Relaxed structures from a DFT study of the reaction O-H* + Sn(NMe2)4 → O-Sn(NMe2)3* + HNMe2 (first ligand exchange) on hydroxylated monoclinic HfO2(-111), with 2.3 terminal OH and 2.3 bridging OH per nm²

They can include metastable forms and reference structures, such as a clean host or a free molecule. Learned potentials proposed many of the starting structures, and made any amorphous part.

A slab (C6H29Hf36N3O78Sn), relaxed in r2SCAN+rVV10 with the first 45 atoms held:
153
Lattice="11.8704 0 0 -4.9449 11.0328 0 0 0 32.5" pbc="T T F"
H 5.751 0.775 6.004
H 0.148 4.439 6
H 6.411 8.122 6.001
O 6.536 0.742 6.556
O 0.933 4.409 6.553
O 7.196 8.091 6.554
H 7.313 2.317 6.789
H 1.708 5.995 6.787
H -3.897 9.674 6.787
O 7.827 3.063 7.194
O 2.221 6.74 7.193
O -3.384 10.418 7.194
O 10.59 0.437 7.717
O 4.985 4.115 7.717
O -0.62 7.793 7.717
O 4.18 0.523 7.891
O -1.425 4.201 7.891
O 4.84 7.878 7.891
O 1.743 1.992 8.309
Hf 9.5 2.307 8.263
O 8.008 5.67 8.308
Hf 3.895 5.984 8.263
O 2.403 9.348 8.307
Hf -1.71 9.662 8.263
Hf 6.26 0.164 8.485
O 8.253 0.694 8.528
Hf 3.756 2.563 8.468
Hf 0.655 3.841 8.484
O 2.648 4.372 8.528
Hf -1.849 6.241 8.467
Hf 6.92 7.519 8.484
O -2.957 8.05 8.527
Hf 4.416 9.918 8.467
Hf 0.508 0.409 8.787
Hf 6.774 4.087 8.787
Hf 1.168 7.764 8.787
O 5.817 2.115 9.188
O 0.213 5.793 9.187
O 6.478 9.47 9.187
O -0.555 2.245 9.378
O 5.71 5.923 9.378
O 0.105 9.6 9.378
O 8.502 3.201 9.729
O 2.897 6.879 9.728
O -2.708 10.556 9.728
O 3.698 2.753 10.429
O -1.906 6.455 10.44
O 4.36 10.123 10.434
O 6.61 0.144 10.791
O 1.006 3.826 10.785
O 7.284 7.506 10.8
O 0.204 0.293 10.939
O 6.473 3.98 10.936
O 0.866 7.662 10.947
Hf 5.498 1.97 11.286
Hf -0.127 5.667 11.315
Hf 6.155 9.331 11.294
Hf -0.27 2.277 11.532
Hf 6.002 5.962 11.539
O 4.225 0.412 11.626
O -1.387 4.086 11.598
O 4.884 7.771 11.605
Hf 0.386 9.637 11.599
O 9.624 1.679 11.675
Hf 8.51 3.492 11.749
O 4.019 5.362 11.664
Hf 2.903 7.178 11.743
O -1.582 9.032 11.698
Hf -2.689 10.842 11.753
Hf 8.358 0.121 11.984
Hf 2.756 3.802 11.956
Hf -2.82 7.454 12.02
O 1.774 1.782 12.344
O 8.038 5.471 12.359
O 2.427 9.158 12.356
O 7.227 1.947 12.506
O 1.63 5.635 12.503
O -3.966 9.306 12.518
O 4.563 3.008 12.822
O 5.2 10.355 12.842
O -1.055 6.645 12.886
O -0.264 2.566 13.556
O 5.984 6.217 13.569
O 0.36 9.896 13.64
O 8.798 3.508 13.902
O 3.212 7.199 13.898
O 2.427 3.679 14.032
O -2.387 10.883 13.972
O -3.161 7.332 14.128
O 3.076 11.02 14.092
Hf 1.466 1.693 14.477
Hf 7.736 5.355 14.493
Hf 2.114 9.035 14.484
O 6.248 8.746 14.72
O 5.6 1.421 14.833
Hf 7.615 1.936 14.812
Hf 4.505 3.253 14.765
O 0.006 5.049 14.811
Hf 1.993 5.597 14.769
Hf -3.657 9.291 14.768
Hf 5.135 10.564 14.803
Hf -1.094 6.833 14.942
O 0.229 0.101 14.971
Hf -1.265 3.438 15.036
O 6.513 3.787 14.999
Hf 4.997 7.153 15.024
O 0.931 7.431 14.995
Hf -0.627 10.911 15.185
O 9.685 1.546 15.346
O 4.067 5.26 15.401
O 3.257 1.767 15.512
O -1.529 8.919 15.463
O 9.501 5.264 15.551
O 3.92 9.006 15.568
O 0.418 2.679 16.09
O 6.685 6.404 16.103
O 1.174 10.079 16.102
H 0.958 3.432 16.464
H 7.197 7.161 16.477
H 1.734 10.773 16.503
O 1.794 4.868 16.693
O -3.834 8.748 16.719
O 7.482 1.564 16.798
H 2.645 4.787 17.133
H 1.566 0.367 17.223
H 6.692 1.852 17.261
N -0.897 7.019 17.384
H 0.82 8.274 17.411
N -1.351 10.773 17.516
Sn -2.089 8.762 17.621
H 2.654 1.617 17.826
H 1.121 6.572 17.811
C 2.408 0.557 17.891
H -2.428 5.646 17.901
C 0.428 7.405 17.938
H -0.771 5.022 18.029
C -1.41 5.898 18.191
H 4.956 1.118 18.351
H 0.57 10.465 18.379
C 4.645 0.075 18.494
H 2.09 0.313 18.91
H 0.352 7.628 19.01
H 7.207 8.287 19.031
H -1.386 6.133 19.261
H -0.679 11.031 19.519
N -2.691 8.729 19.587
C 7.881 8.151 19.876
H 7.933 7.073 20.109
H -0.793 8.984 20.467
C -1.775 8.566 20.694
H 7.436 8.649 20.749
H -1.628 7.514 20.992
H -2.158 9.093 21.581

A slab (C6H29Hf36N3O78Sn), relaxed in r2SCAN+rVV10 with the first 45 atoms held:
153
Lattice="11.8704 0 0 -4.9449 11.0328 0 0 0 32.5" pbc="T T F"
H 5.751 0.775 6.004
H 0.148 4.439 6
H 6.411 8.122 6.001
O 6.536 0.742 6.556
O 0.933 4.409 6.553
O 7.196 8.091 6.554
H 7.313 2.317 6.789
H 1.708 5.995 6.787
H -3.897 9.674 6.787
O 7.827 3.063 7.194
O 2.221 6.74 7.193
O -3.384 10.418 7.194
O 10.59 0.437 7.717
O 4.985 4.115 7.717
O -0.62 7.793 7.717
O 4.18 0.523 7.891
O -1.425 4.201 7.891
O 4.84 7.878 7.891
O 1.743 1.992 8.309
Hf 9.5 2.307 8.263
O 8.008 5.67 8.308
Hf 3.895 5.984 8.263
O 2.403 9.348 8.307
Hf -1.71 9.662 8.263
Hf 6.26 0.164 8.485
O 8.253 0.694 8.528
Hf 3.756 2.563 8.468
Hf 0.655 3.841 8.484
O 2.648 4.372 8.528
Hf -1.849 6.241 8.467
Hf 6.92 7.519 8.484
O -2.957 8.05 8.527
Hf 4.416 9.918 8.467
Hf 0.508 0.409 8.787
Hf 6.774 4.087 8.787
Hf 1.168 7.764 8.787
O 5.817 2.116 9.188
O 0.213 5.793 9.187
O 6.478 9.47 9.187
O -0.556 2.245 9.378
O 5.71 5.923 9.378
O 0.104 9.6 9.378
O 8.502 3.201 9.728
O 2.897 6.879 9.728
O -2.708 10.556 9.728
O 3.697 2.755 10.43
O -1.907 6.452 10.44
O 4.36 10.118 10.433
O 6.608 0.145 10.789
O 1.006 3.826 10.787
O 7.284 7.504 10.801
O 0.206 0.293 10.938
O 6.473 3.98 10.936
O 0.865 7.661 10.947
Hf 5.494 1.972 11.288
Hf -0.127 5.668 11.316
Hf 6.157 9.329 11.293
Hf -0.269 2.276 11.532
Hf 6.001 5.96 11.539
O 4.223 0.413 11.628
O -1.385 4.085 11.606
O 4.885 7.771 11.609
Hf 0.385 9.637 11.598
O 9.623 1.678 11.668
Hf 8.511 3.491 11.748
O 4.018 5.364 11.664
Hf 2.902 7.18 11.745
O -1.584 9.032 11.695
Hf -2.689 10.842 11.753
Hf 8.359 0.12 11.975
Hf 2.757 3.804 11.96
Hf -2.82 7.453 12.021
O 1.772 1.783 12.347
O 8.037 5.467 12.362
O 2.426 9.16 12.355
O 7.227 1.946 12.503
O 1.631 5.636 12.505
O -3.967 9.305 12.518
O 4.563 3.015 12.826
O 5.207 10.361 12.838
O -1.056 6.646 12.886
O -0.279 2.543 13.561
O 5.981 6.213 13.57
O 0.355 9.892 13.634
O 8.798 3.493 13.901
O 3.209 7.202 13.901
O 2.423 3.677 14.036
O -2.395 10.883 13.973
O -3.166 7.329 14.128
O 3.091 11.026 14.078
Hf 1.466 1.691 14.48
Hf 7.733 5.352 14.493
Hf 2.104 9.042 14.49
O 6.242 8.751 14.715
O 5.595 1.416 14.799
Hf 7.591 1.928 14.801
Hf 4.504 3.25 14.775
O 0.004 5.048 14.808
Hf 1.992 5.598 14.77
Hf -3.659 9.29 14.768
Hf 5.135 10.566 14.799
Hf -1.097 6.834 14.943
O 0.223 0.102 14.981
Hf -1.267 3.44 15.032
O 6.516 3.782 15.008
Hf 4.994 7.154 15.022
O 0.929 7.43 14.995
Hf -0.628 10.907 15.19
O 9.664 1.564 15.419
O 4.065 5.261 15.399
O 3.258 1.763 15.514
O -1.537 8.916 15.455
O 9.497 5.26 15.55
O 3.92 9.017 15.568
O 0.416 2.682 16.091
O 6.684 6.407 16.099
O 1.159 10.08 16.089
H 0.957 3.436 16.463
H 7.197 7.165 16.473
H 1.683 10.823 16.487
O 1.79 4.873 16.694
O -3.839 8.75 16.718
O 7.347 1.358 16.753
H 2.639 4.789 17.139
H 1.583 0.389 17.245
H 8.174 1.32 17.241
N -0.904 7.02 17.38
H 0.811 8.278 17.405
N -1.342 10.765 17.516
Sn -2.095 8.767 17.624
H 2.697 1.623 17.836
H 1.115 6.579 17.814
C 2.436 0.566 17.904
H -2.426 5.637 17.895
C 0.42 7.411 17.935
H -0.762 5.029 18.038
H 5.088 1.055 18.243
C -1.412 5.9 18.191
H 0.56 10.382 18.393
C 4.686 0.062 18.468
H 2.126 0.328 18.927
H 0.341 7.639 19.006
H 7.218 8.174 19.026
H -1.398 6.142 19.26
H 4.306 0.073 19.494
N -2.706 8.715 19.585
C 7.895 8.078 19.875
H 7.996 7.007 20.119
H -0.822 9.063 20.459
C -1.783 8.601 20.691
H 7.422 8.563 20.741
H -1.587 7.558 20.995
H -2.187 9.116 21.576

A slab (C6H29Hf36N3O78Sn), relaxed in r2SCAN+rVV10 with the first 45 atoms held:
153
Lattice="11.8704 0 0 -4.9449 11.0328 0 0 0 32.5" pbc="T T F"
H 5.751 0.775 6.004
H 0.148 4.439 6
H 6.411 8.122 6.001
O 6.536 0.742 6.556
O 0.933 4.409 6.553
O 7.196 8.091 6.554
H 7.313 2.317 6.789
H 1.708 5.995 6.787
H -3.897 9.674 6.787
O 7.827 3.063 7.194
O 2.221 6.74 7.193
O -3.384 10.418 7.194
O 10.59 0.437 7.717
O 4.985 4.115 7.717
O -0.62 7.793 7.717
O 4.18 0.523 7.891
O -1.425 4.201 7.891
O 4.84 7.878 7.891
O 1.743 1.992 8.309
Hf 9.5 2.307 8.263
O 8.008 5.67 8.308
Hf 3.895 5.984 8.263
O 2.403 9.348 8.307
Hf -1.71 9.662 8.263
Hf 6.26 0.164 8.485
O 8.253 0.694 8.528
Hf 3.756 2.563 8.468
Hf 0.655 3.841 8.484
O 2.648 4.372 8.528
Hf -1.849 6.241 8.467
Hf 6.92 7.519 8.484
O -2.957 8.05 8.527
Hf 4.416 9.918 8.467
Hf 0.508 0.409 8.787
Hf 6.774 4.087 8.787
Hf 1.168 7.764 8.787
O 5.817 2.116 9.188
O 0.213 5.793 9.187
O 6.478 9.47 9.187
O -0.556 2.245 9.378
O 5.71 5.923 9.378
O 0.104 9.6 9.378
O 8.502 3.201 9.728
O 2.897 6.879 9.728
O -2.708 10.556 9.728
O 3.704 2.764 10.428
O -1.908 6.44 10.429
O 4.365 10.137 10.45
O 6.631 0.147 10.807
O 1.004 3.826 10.774
O 7.267 7.52 10.798
O 0.2 0.291 10.942
O 6.471 3.98 10.946
O 0.867 7.658 10.936
Hf 5.51 1.974 11.292
Hf -0.114 5.648 11.285
Hf 6.125 9.347 11.326
Hf -0.276 2.274 11.542
Hf 0.394 9.637 11.537
O 4.223 0.416 11.586
O -1.385 4.092 11.609
Hf 6.003 5.962 11.577
O 4.876 7.763 11.604
O 9.629 1.677 11.705
O 4.024 5.358 11.69
Hf 2.911 7.171 11.747
O -1.596 9.04 11.68
Hf -2.693 10.86 11.731
Hf 8.503 3.514 11.77
Hf 8.393 0.107 12.04
Hf 2.757 3.792 11.96
Hf -2.854 7.454 11.969
O 1.76 1.797 12.329
O 8.03 5.49 12.361
O 2.434 9.147 12.362
O 7.242 1.958 12.518
O 1.626 5.622 12.489
O -3.983 9.308 12.541
O 4.542 2.994 12.826
O -1.052 6.685 12.826
O 5.215 10.281 12.945
O -0.295 2.543 13.567
O 5.989 6.268 13.608
O 0.383 9.907 13.562
O 8.792 3.543 13.935
O 3.162 7.178 13.917
O -2.369 10.908 13.884
O 2.403 3.639 14.046
O 8.032 0.009 14.132
O -3.165 7.36 14.075
Hf 1.462 1.706 14.48
Hf 2.12 9.036 14.484
Hf 7.676 5.444 14.612
O 5.596 1.394 14.702
O -0.023 5.068 14.686
Hf 1.954 5.587 14.749
Hf -3.554 9.321 14.68
Hf 7.584 1.963 14.796
Hf 4.484 3.194 14.782
Hf -1.108 6.882 14.783
O 0.267 0.105 14.898
Hf -1.281 3.486 15.021
O 6.481 3.79 15.018
O 0.894 7.446 15.022
Hf 5.152 10.62 15.007
Hf -0.581 10.85 15.024
Hf 4.9 7.076 15.135
O 6.317 8.77 15.155
O 4.017 5.181 15.327
O -1.529 8.936 15.345
O 9.641 1.62 15.478
O 3.89 9.004 15.494
O 3.258 1.66 15.574
O -2.32 5.367 15.592
O 0.411 2.72 16.069
O 6.778 6.482 16.106
O 1.078 10.082 16.104
H 0.928 3.488 16.451
H 1.577 10.862 16.472
O 7.215 1.4 16.727
O 1.666 4.952 16.683
O -3.582 9.034 16.78
H 2.472 4.826 17.189
H -2.738 8.782 17.166
H 7.986 1.386 17.298
H 0.73 0.111 17.396
N 4.593 7.086 17.434
Sn 6.462 8.249 17.369
N 5.688 10.324 17.392
H 2.96 8.444 17.471
H 5.862 5.424 17.804
H 3.598 10.176 17.754
H -0.542 1.218 17.882
H 2.573 6.799 17.944
C 11.674 0.184 17.95
H 4.134 5.095 17.954
C 3.333 7.584 18.011
C 4.918 5.836 18.148
C 4.498 10.556 18.226
H 9.329 0.603 18.379
H -2.816 6.992 18.476
H 6.927 10.984 19.006
H 3.443 7.841 19.071
H 4.966 5.999 19.229
N 7.199 7.666 19.183
H 4.586 10.118 19.228
C -3.248 7.487 19.351
H -2.693 8.424 19.54
H -3.057 6.828 20.208
H 5.463 8.2 20.23
C 6.543 8.129 20.384
H 6.895 9.113 20.739
H 6.705 7.415 21.205
